Relaxed surfaces of CrNb2O3 (P4/mmm)

Miller indices refer to the conventional cell with roughly a = 4.2 Å, c = 4.1 Å. A slab's termination, or an adsorbate's site, needn't be the most stable one. Unless it was free, the lattice is the bulk crystal's, which may come from another functional.

A (100) slab (4 Cr, 8 Nb and 12 O atoms), relaxed in RPBE with the first 12 atoms held:
24
Lattice="5.8837 0 0 -0.0563 5.8835 0 0 0 21.0505" pbc="T T F"
O 0 0 5.814
O 2.914 2.942 5.814
Cr 4.399 1.471 6.015
Cr 1.429 4.413 6.015
Nb 1.457 1.471 6.203
Nb 4.371 4.413 6.203
Nb 2.942 0 8.23
O 1.457 1.471 8.23
O 4.399 1.471 8.23
Nb -0.028 2.942 8.23
O 1.429 4.413 8.23
O 4.371 4.413 8.23
O 0 0 10.288
O 2.914 2.942 10.288
Nb 1.457 1.471 10.408
Cr 4.399 1.471 10.366
Cr 1.429 4.413 10.366
Nb 4.371 4.413 10.408
Nb 2.942 0 12.295
Nb -0.028 2.942 12.295
O 1.457 1.471 12.441
O 4.399 1.471 12.356
O 1.429 4.413 12.356
O 4.371 4.413 12.441

A (100) slab with N added as an adsorbate (4 Cr, 1 N, 8 Nb and 12 O atoms), relaxed in RPBE with the first 12 atoms held:
25
Lattice="5.8837 0 0 -0.0563 5.8835 0 0 0 21.0505" pbc="T T F"
O 1.457 1.471 6.173
O 4.399 1.471 6.241
O 1.429 4.413 6.241
O 4.371 4.413 6.173
Nb 2.942 0 6.308
Nb -0.028 2.942 6.308
O 0 0 8.23
Nb 1.457 1.471 8.23
Cr 4.399 1.471 8.23
O 2.914 2.942 8.23
Cr 1.429 4.413 8.23
Nb 4.371 4.413 8.23
O 4.4 1.472 10.279
O 1.427 4.411 10.278
Nb 2.942 0 10.409
O 1.462 1.466 10.406
Nb -0.028 2.942 10.403
O 4.366 4.417 10.406
Nb 1.5 1.428 12.441
Nb 4.328 4.455 12.441
Cr 4.407 1.479 12.725
N -0.028 2.942 12.671
Cr 1.421 4.405 12.725
O 0 0 12.826
O 2.914 2.942 12.826

A (100) slab (4 Cr, 8 Nb and 12 O atoms), relaxed in RPBE with the first 12 atoms held:
24
Lattice="5.8837 0 0 -0.0563 5.8835 0 0 0 21.0505" pbc="T T F"
O 1.457 1.471 6.173
O 4.399 1.471 6.241
O 1.429 4.413 6.241
O 4.371 4.413 6.173
Nb 2.942 0 6.308
Nb -0.028 2.942 6.308
O 0 0 8.23
Nb 1.457 1.471 8.23
Cr 4.399 1.471 8.23
O 2.914 2.942 8.23
Cr 1.429 4.413 8.23
Nb 4.371 4.413 8.23
O 4.399 1.471 10.282
O 1.429 4.413 10.282
O 1.457 1.471 10.415
O 4.371 4.413 10.415
Nb 2.942 0 10.458
Nb -0.028 2.942 10.458
Nb 1.457 1.471 12.433
Nb 4.37 4.413 12.433
Cr 4.399 1.472 12.59
Cr 1.428 4.412 12.59
O 0 0 12.833
O 2.914 2.942 12.833
